Relaxed structures: amorphous Sn57Hf24Zn11Ga8 oxide

A learned potential made each cell by melting and quenching, and DFT then relaxed it at 0 K.

A cell of the glass, with its volume free (Ga2Hf9O65Sn20Zn4), relaxed in r2SCAN+rVV10:
100
Lattice="10.8548 0 0 0 10.8548 0 0 0 10.8548" pbc="T T T"
O 5.767 2.573 0.181
O 4.623 10.432 0.193
O 6.69 8.429 0.327
O 2.663 2.056 0.37
Sn 7.783 6.774 0.553
O 0.45 4.686 0.655
O 9.411 2.094 0.76
Hf 2.528 3.952 0.926
O 8.386 4.819 0.879
Sn 6.446 10.306 0.894
O 9.497 7.675 1.131
Sn 6.343 4.141 1.216
Sn 0.559 6.789 1.372
Zn 2.955 10.148 1.402
O 4.373 4.615 1.455
Sn 4.249 6.737 1.621
Sn 10.071 9.639 1.619
O 2.345 6.037 1.734
O 8.242 10.547 1.866
O 6.381 6.262 2.158
O 0.924 8.725 2.249
O 3.963 8.632 2.349
O 7.15 2.957 2.644
Sn 9.201 1.805 2.662
O 1.708 3.14 2.658
O 5.807 0.194 2.834
O 10.658 0.34 2.848
O 10.645 5.972 3.02
O 2.691 10.805 3.215
O 6.54 8.642 3.309
Ga 0.596 4.338 3.435
O 9.836 3.422 3.643
O 4.311 6.248 3.624
O 9.457 8.906 3.65
Zn 2.614 1.818 3.775
O 4.316 2.983 3.821
Sn 7.769 10.019 3.915
Sn 6.075 1.943 4.034
Hf 4.492 9.65 4.048
O 8.103 1.115 4.166
Hf 6.218 6.794 4.218
Hf 1.137 9.647 4.233
O 8.053 5.861 4.32
Sn 9.657 7.05 4.458
Sn 3.839 4.737 4.816
O 1.819 4.808 4.762
O 0.702 7.743 4.936
O 4.936 0.649 5.237
O 2.82 9.304 5.234
O 5.169 8.216 5.309
Hf 8.905 3.987 5.439
O 7.06 3.042 5.492
O 5.688 5.297 5.52
O 10.236 5.533 5.726
O 10.684 10.382 5.714
O 2.123 1.382 5.777
O 7.393 10.083 5.851
Sn 1.241 6.207 6.211
O 8.769 7.754 6.213
O 10.185 2.8 6.262
O 4.158 3.477 6.447
O 3.239 6.124 6.494
Zn 3.788 8.095 6.682
Sn 0.318 1.23 6.766
Hf 3.959 1.418 6.901
Sn 9.005 9.723 6.851
Hf 6.229 4.078 7.052
O 8.037 4.963 7.137
O 1.29 4.775 7.628
O 9.297 0.656 7.743
O 0.318 7.217 7.734
O 5.728 2.253 7.946
Sn 9.155 6.609 7.891
Hf 3.152 4.433 8.087
O 2.518 8.497 8.225
O 5.219 8.487 8.219
O 0.991 0.064 8.258
O 2.698 2.477 8.257
O 5.094 5.268 8.263
O 3.763 0.213 8.446
O 9.55 8.846 8.523
Hf 0.702 8.926 9.048
O 7.711 7.016 9.215
O 9.924 5.393 9.302
Sn 5.684 6.89 9.273
O 8.31 2.771 9.355
Zn 0.993 5.78 9.364
Sn 3.877 9.341 9.491
Sn 2.003 1.182 9.636
Ga 6.581 2 9.561
O 0.116 2.22 9.568
Sn 9.334 0.944 9.749
O 2.703 4.838 9.958
O 7.351 0.342 10.099
O 0.906 7.476 10.41
Sn 9.715 3.824 10.507
O 4.147 7.469 10.535
O 2.129 10.07 10.454
O 6.227 5.592 10.649
O 10.356 10.256 10.592

A cell of the glass, with its volume free (Ga4Hf8O66Sn20Zn4), relaxed in r2SCAN+rVV10:
102
Lattice="10.8936 0 0 0 10.8936 0 0 0 10.8936" pbc="T T T"
O 2.627 3.992 0.022
O 4.263 6.027 0.215
O 2.183 9.668 0.287
Zn 2.966 2.127 0.425
Sn 3.517 7.976 0.38
Sn 6.474 3.016 0.74
Hf 8.73 5.342 0.714
O 10.441 6.118 0.931
O 7.262 9.911 1.102
O 2.068 6.847 1.208
O 0.11 0.506 1.338
O 4.666 2.858 1.426
Sn 3.058 5.118 1.614
Zn 8.736 8.726 1.698
O 8.018 6.949 1.854
O 7.058 4.613 2.024
O 4.539 8.331 2.015
O 10.739 8.742 2.042
O 7.451 1.907 2.221
O 2.313 2.144 2.258
O 9.618 3.719 2.289
Ga 7.1 0.138 2.541
Sn 0.452 6.864 2.476
Hf 0.5 2.921 2.794
O 1.337 4.813 2.776
O 5.246 0.367 2.898
Ga 4.218 9.74 3.051
Sn 0.421 10.392 3.06
Sn 4.233 2.22 3.239
O 3.855 4.471 3.333
Ga 7.191 6.375 3.349
Sn 7.984 3.379 3.471
O 2.358 9.9 3.479
O 8.507 10.241 3.457
O 2.022 7.039 3.805
O 10.827 1.273 3.891
O 5.917 3.091 4.233
O 10.509 6.29 4.276
O 5.566 6.463 4.387
O 7.99 5.1 4.516
O 7.918 7.735 4.602
O 3.377 1.355 4.739
O 10.874 9.369 4.72
O 0.461 3.537 4.773
O 4.459 9.006 4.775
Hf 1.535 5.361 4.996
Sn 2.495 8.536 5.041
O 8.523 2.367 5.134
Sn 4.917 4.687 5.077
Hf 8.923 9.528 5.313
Sn 6.095 7.96 5.748
Sn 10.421 2.026 5.768
O 3.097 4.054 5.776
Sn 9.112 6.249 5.842
O 6.93 9.881 5.857
Zn 6.971 2.571 6.246
O 2.604 6.823 6.198
O 1.335 1.3 6.505
O 9.741 0.18 6.555
Sn 3.262 2.018 6.571
O 0.299 5.686 6.569
O 5.385 1.554 6.687
O 5.939 4.256 6.701
O 9.451 8.044 6.81
O 1.764 9.153 6.784
O 7.152 6.654 6.905
Ga 5.47 10.498 6.948
O 4.988 8.678 7.237
O 8.926 5.031 7.492
Sn 0.58 10.594 7.477
O 3.662 0.151 7.639
O 10.335 2.764 7.646
Hf 1.503 7.346 7.938
O 7.426 2.832 8.221
O 3.693 3.004 8.272
Sn 10.889 4.691 8.334
Hf 6.967 5.067 8.291
O 6.354 0.109 8.508
O 2.011 5.348 8.502
O 5.188 6.07 8.644
O 0.093 9.051 8.711
Hf 5.427 1.895 8.87
Zn 5.607 7.925 8.909
O 10.768 6.605 9.01
Sn 9.181 7.795 8.965
O 7.433 8.724 8.993
O 2.763 8.036 9.25
O 1.308 0.349 9.262
Sn 9.09 2.45 9.326
Hf 3.76 4.805 9.364
Sn 3.229 10.282 9.468
O 9.287 0.513 9.726
O 5.587 3.767 9.845
O 8.103 6.157 9.809
O 10.459 3.767 10.025
Sn 7.46 10.411 10.093
O 4.008 1.078 10.185
O 4.818 9.197 10.196
O 6.671 1.375 10.514
O 8.123 3.582 10.719
O 9.409 8.976 10.684
Sn 0.185 10.14 10.659

A cell of the glass, with its volume free (Ga2Hf8O63Sn20Zn4), relaxed in r2SCAN+rVV10:
97
Lattice="10.6671 0 0 0 10.6671 0 0 0 10.6671" pbc="T T T"
O 2.198 10.397 0.013
O 0.933 3.594 0.145
O 10.21 5.68 0.113
O 10.543 8.643 0.105
O 10.548 1.022 0.198
O 7.745 7.329 0.293
O 7.032 4.6 0.387
O 3.077 4.983 0.361
O 4.98 3.239 1.267
O 4.953 6.412 1.419
Sn 6.963 2.876 1.49
Sn 6.348 7.88 1.5
O 8.21 10.372 1.529
O 8.934 2.892 1.676
Sn 10.298 4.403 1.651
Sn 2.876 6.561 1.678
O 2.51 1.705 1.84
Sn 2.057 10.327 1.979
Zn 9.683 1.098 2.055
O 2.944 8.535 2.159
O 1.2 5.808 2.525
O 5.69 9.328 2.613
O 6.47 1.368 2.725
Ga 3.974 2.636 2.662
O 9.062 5.556 2.721
O 0.293 10.129 2.748
O 0.424 3.211 3.108
O 3.486 4.373 3.279
O 6.65 6.858 3.448
O 6.438 3.878 3.453
Hf 7.146 10.475 3.635
O 3.228 10.633 3.568
O 3.798 6.811 3.742
O 8.635 8.75 3.829
Sn 5.238 5.431 3.878
Sn 4.113 8.8 3.884
O 9.11 0.852 3.986
Sn 1.611 4.644 4.106
Sn 8.569 6.757 4.106
O 4.441 2.131 4.438
Sn 10.246 9.776 4.634
Hf 10.186 2.451 4.864
O 5.499 9.542 5.099
Hf 2.776 1.087 5.168
O 1.766 2.876 5.192
O 10.454 4.564 5.175
O 0.732 0.633 5.293
Sn 6.34 2.804 5.261
O 6.948 0.842 5.417
O 8.326 3.279 5.538
O 2.912 8.957 5.532
O 0.311 8.198 5.732
O 5.712 4.833 5.771
O 2.095 5.561 5.79
O 8.757 6.532 6.065
O 8.966 9.785 6.315
O 4.251 7.095 6.646
Hf 2.13 7.403 6.673
O 3.562 0.551 6.829
O 3.648 3.482 6.847
Sn 9.229 4.653 6.849
O 10.533 2.656 6.887
Hf 4.536 9.26 6.973
Sn 1.676 3.826 7.124
Sn 7.35 10.624 7.238
O 6.125 2.446 7.274
O 6.483 8.648 7.324
Sn 4.615 5.287 7.498
Hf 9.667 8.234 7.5
Zn 10.443 1.015 7.821
O 8.5 1.313 8.132
O 0.21 4.832 8.098
O 5.533 0.126 8.228
Hf 4.283 1.971 8.184
O 2.657 5.524 8.243
O 0.706 7.393 8.192
O 2.962 8.741 8.15
O 0.142 9.925 8.363
O 2.062 2.289 8.525
O 8.115 4.273 8.458
O 8.534 6.916 8.512
Ga 7.353 2.647 8.748
O 4.948 3.841 8.974
O 8.244 9.48 8.957
O 5.536 6.316 9.109
Sn 6.851 7.89 9.16
Hf 1.466 8.855 9.565
Sn 1.309 5.437 9.794
Zn 8.444 5.568 10.025
O 3.955 1.447 10.072
Zn 5.564 0.263 10.322
O 6.871 1.804 10.35
Sn 1.906 1.848 10.508
O 5.72 8.998 10.509
Sn 5.07 4.886 10.649
O 2.034 7.195 10.6
Sn 9.294 10.083 10.568

A cell of the glass, with its volume free (Ga4Hf8O65Sn20Zn3), relaxed in r2SCAN+rVV10:
100
Lattice="10.7851 0 0 0 10.7851 0 0 0 10.7851" pbc="T T T"
O 9.843 3.131 0.118
O 3.622 5.921 0.093
Sn 3.773 8.908 0.06
Sn 7.146 5.985 0.185
O 7.504 7.976 0.167
Zn 9.892 5.079 0.349
O 10.129 8.893 0.455
O 0.575 0.492 0.739
Sn 6.367 0.451 0.866
Sn 1.894 5.849 0.919
O 4.719 1.963 1.411
Sn 0.635 2.586 1.419
O 4.837 8.054 1.501
O 8.828 6.195 1.623
Sn 0.993 9.391 1.636
O 5.872 5.554 1.701
Sn 5.985 3.49 1.819
O 0.609 4.6 1.821
Sn 8.738 8.341 1.791
O 2.86 10.026 1.76
O 7.332 1.884 1.936
O 7.488 9.877 2.097
O 1.311 7.407 2.176
Ga 4.574 6.528 2.544
O 5.247 10.62 2.602
Sn 3.535 0.858 2.733
O 2.281 2.496 2.684
O 2.989 5.569 2.812
O 7.648 4.142 2.862
O 10.298 1.688 2.956
O 10.258 9.33 2.962
Sn 6.066 8.923 3.276
O 7.714 7.643 3.392
Hf 8.501 2.436 3.626
O 4.938 3.908 3.603
Hf 8.53 5.712 3.798
Sn 1.461 6.497 3.923
O 1.703 0.02 4.061
O 4.926 7.5 4.063
Sn 2.991 3.548 4.3
O 10.276 6.736 4.303
Hf 10.45 10.742 4.387
O 3.887 1.459 4.618
O 9.467 3.962 4.572
O 8.558 0.653 4.66
O 1.51 4.831 4.932
O 6.957 2.498 5.109
O 7.13 5.687 5.208
O 6.333 9.616 5.193
O 1.77 7.84 5.32
Sn 5.895 4.166 5.442
Hf 2.434 0.678 5.892
O 1.966 2.652 5.855
O 9.937 9.253 5.864
O 3.994 4.102 6.006
Hf 6.968 0.627 6.067
Zn 10.671 4.239 6.058
Ga 10.487 7.504 6.076
O 0.411 0.634 6.221
Ga 5.981 8.267 6.466
O 9.645 5.921 6.72
O 4.616 7.115 6.777
O 3.372 9.933 6.919
Sn 2.794 7.904 7.088
O 5.634 1.676 7.3
O 8.326 0.491 7.393
O 6.282 4.631 7.402
O 7.428 7.656 7.482
Hf 2.587 3.678 7.563
O 0.811 7.676 7.625
Sn 10.09 10.441 7.589
O 6.093 9.813 7.721
O 2.615 5.732 7.804
Sn 7.97 5.702 7.763
O 0.51 3.68 7.864
O 2.842 1.531 7.995
O 8.288 3.509 8.303
Hf 4.658 0.266 8.529
O 9.312 8.931 8.747
Sn 6.243 3.116 8.825
O 4.265 3.88 8.836
O 0.933 9.94 8.776
Sn 4.248 5.972 8.934
O 10.386 1.232 9.014
Ga 9.938 3.056 9.001
O 3.672 7.991 9.009
Sn 7.328 9.031 9.228
O 6.093 6.43 9.346
Hf 0.242 8.017 9.517
Sn 1.613 0.917 9.602
O 8.724 5.909 9.632
O 5.78 1.451 9.816
O 3.298 10.736 10.021
O 5.532 9.782 10.233
O 0.543 6.156 10.282
O 7.88 10.722 10.331
O 1.787 2.673 10.525
Zn 9.615 0.327 10.708
O 6.686 3.957 10.686
O 1.812 8.446 10.784

A cell of the glass, with its volume free (Ga2Hf9O65Sn20Zn4), relaxed in r2SCAN+rVV10:
100
Lattice="10.9366 0 0 0 10.9366 0 0 0 10.9366" pbc="T T T"
O 7.103 7.55 0.008
O 8.682 5.501 0.15
Sn 7.247 9.62 0.304
O 7.549 0.694 0.501
O 3.33 4.006 0.617
O 7.306 3.281 0.781
O 10.741 9.961 0.839
O 1.921 1.743 0.887
Sn 9.265 3.805 1.142
O 5.432 9.602 1.107
O 3.188 10.187 1.18
O 5.01 1.508 1.561
Sn 8.095 6.763 1.668
O 0.123 4.317 1.786
Sn 1.417 10.884 1.757
O 8.24 8.889 1.936
Sn 1.969 3.443 2.035
Sn 7.007 1.825 2.137
O 9.045 2.148 2.431
O 10.028 7.023 2.413
O 1.285 8.882 2.628
O 8.662 4.933 2.743
Hf 10.114 9.04 2.691
Sn 4.577 10.715 2.664
O 6.681 6.46 3.093
O 10.766 0.068 3.219
O 1.862 5.001 3.34
O 6.595 0.297 3.393
O 2.655 0.35 3.367
O 3.638 3.064 3.435
O 1.105 2.405 3.623
Hf 10.759 5.508 3.649
O 3.756 6.694 3.781
O 6.655 2.981 3.858
O 4.391 9.12 3.903
Sn 2.302 7.996 4.043
Sn 10.146 1.842 4.076
Sn 7.361 4.866 4.325
Sn 3.603 4.802 4.424
Hf 5.545 7.529 4.642
O 9.955 3.755 4.692
O 0.818 6.89 4.663
O 9.992 8.93 4.707
O 4.544 0.746 4.8
Hf 2.656 1.804 4.839
O 5.456 5.408 5.146
O 9.134 6.085 5.074
Sn 6.467 1.379 5.234
O 7.314 8.197 5.168
Zn 0.479 10.133 5.167
O 8.516 1.351 5.402
O 2.174 9.301 5.559
O 0.234 1.026 5.747
O 2.952 3.624 5.915
Hf 8.927 7.896 6.137
Sn 4.056 10.018 6.103
O 7.623 4.289 6.26
O 4.667 8.124 6.308
Sn 9.641 4.516 6.586
O 0.648 4.862 6.628
O 2.873 0.8 6.664
O 5.672 2.454 6.758
O 5.957 10.751 6.788
O 9.046 9.916 6.935
Sn 9.606 0.922 7.127
O 2.864 6.345 7.647
O 10.032 2.82 7.667
Hf 2.247 4.441 7.729
Sn 6.193 4.086 7.838
O 9.352 6.162 7.756
O 7.676 7.992 7.867
O 3.37 9.73 8.065
Sn 7.36 9.921 8.127
Zn 5.162 1.175 8.173
Ga 2.544 8.045 8.199
O 7.888 1.013 8.299
O 0.727 8.245 8.293
O 10.907 0.206 8.538
Hf 2 0.478 8.497
O 4.235 4.255 8.453
O 1.748 2.483 8.696
O 6.29 5.918 8.687
O 7.869 3.818 8.879
Zn 0.104 6.466 8.879
Zn 4.438 6.198 9.069
Ga 0.07 3.134 9.257
O 0.863 4.798 9.339
Sn 8.08 6.606 9.378
O 5.924 9.944 9.546
O 3.746 0.79 9.627
O 5.715 2.37 9.665
O 3.596 7.749 9.839
Hf 10.677 9.405 9.8
O 8.644 9.855 9.783
Sn 7.739 2.167 9.979
O 9.852 7.569 10.024
O 1.793 10.033 10.005
Hf 3.983 9.635 10.353
O 9.782 2.577 10.519
Sn 4.069 2.328 10.903

A cell of the glass, with its volume free (Ga2Hf9O65Sn20Zn4), relaxed in r2SCAN+rVV10:
100
Lattice="10.5745 0 0 0 10.5745 0 0 0 10.5745" pbc="T T T"
O 8.243 6.337 0.1
Sn 4.983 9.274 0.163
Sn 6.278 6.175 0.281
O 4.394 4.496 0.66
O 1.752 5.402 0.702
O 10.277 7.686 0.749
Sn 7.324 0.884 0.837
Hf 2.122 1.258 0.791
O 4.726 7.272 0.902
O 9.701 4.197 1
O 8.511 9.68 0.984
O 3.729 10.458 1.225
O 2.467 7.967 1.426
O 1.092 10.048 1.601
Hf 3.226 6.08 1.766
Sn 9.427 6.172 1.799
O 6.131 9.879 1.832
Zn 9.982 0.112 2.047
O 8.763 1.608 2.018
O 3.45 2.297 2.03
O 6.424 5.125 2.007
O 6.015 1.836 2.055
O 0.876 2.116 2.3
Sn 5.202 3.579 2.486
O 7.697 7.217 2.496
Ga 7.603 9.018 2.56
Hf 9.742 3.149 2.847
Hf 4.618 0.508 3.027
Sn 2.275 8.993 3.15
O 3.677 4.667 3.254
O 8.754 4.894 3.327
O 0.776 4.333 3.457
O 10.266 7.035 3.526
O 4.282 9.048 3.523
O 2.445 6.798 3.615
O 2.632 0.426 3.674
Hf 2.274 2.821 3.732
O 8.851 9.943 3.653
Sn 7.062 5.821 4.009
O 4.337 2.211 4.32
O 6.227 3.937 4.268
O 6.268 10.505 4.337
O 5.289 6.747 4.395
O 0.917 9.198 4.57
O 9.007 2.259 4.678
Sn 0.955 5.893 4.775
Sn 9.631 8.505 4.95
O 7.553 7.98 4.994
Ga 3.826 5.725 5.085
Sn 5.504 8.707 5.191
Sn 7.952 0.51 5.287
O 1.254 2.069 5.302
O 2.401 4.371 5.372
Zn 1.664 0.166 5.537
Sn 5.15 2.943 5.981
O 7.803 5.317 6.023
O 10.411 7.069 6.117
O 2.613 6.764 6.168
O 4.023 9.696 6.167
O 7.006 2.159 6.266
Sn 8.69 3.411 6.331
O 10.475 4.47 6.283
O 9.497 10.143 6.254
O 4.859 4.823 6.398
O 3.462 2.172 6.916
O 6.723 10.325 6.933
Hf 1.647 3.253 7
O 5.283 7.585 7.015
Zn 6.198 5.866 7.338
O 1.835 9.738 7.301
Sn 9.296 6.044 7.437
Sn 3.223 8.211 7.387
O 9.041 1.875 7.717
O 1.226 1.439 7.801
O 8.089 7.492 8.042
Zn 6.524 8.743 8.032
Hf 3.104 0.561 8.205
O 5.583 2.647 8.189
Hf 7.064 1.207 8.343
O 8.531 4.322 8.253
O 2.931 4.593 8.3
Sn 10.262 0.307 8.384
O 0.618 3.843 8.812
O 4.253 9.426 8.827
O 10.369 6.467 9.019
O 8.379 10.282 9.039
O 5.755 5.302 9.146
O 2.416 7.427 9.19
O 10.515 9.068 9.163
Sn 1.52 5.588 9.344
Sn 4.4 3.729 9.368
O 3.232 2.076 9.759
Sn 9.535 3.216 9.779
O 2.073 10.43 9.843
Hf 8.773 8.262 9.886
O 5.979 0.421 9.955
O 6.578 8.222 9.991
O 7.73 2.354 10.069
O 10.554 1.479 10.198
Sn 1.34 8.686 10.536
